Relaxed crystal structures

Pb8Bi (I4/mmm), relaxed in r2SCAN:
{"group": "I4/mmm", "cell": {"a": 10.64, "c": 4.982}, "sites": [["Pb", "8h", 0.3337, 0.3337, 0], ["Pb", "8i", 0.3342, 0, 0], ["Bi", "2a", 0, 0, 0]]}

Nb8V (I4/mmm), relaxed in r2SCAN:
{"group": "I4/mmm", "cell": {"a": 9.827, "c": 3.287}, "sites": [["Nb", "8h", 0.3365, 0.3365, 0], ["Nb", "8i", 0.33, 0, 0], ["V", "2a", 0, 0, 0]]}
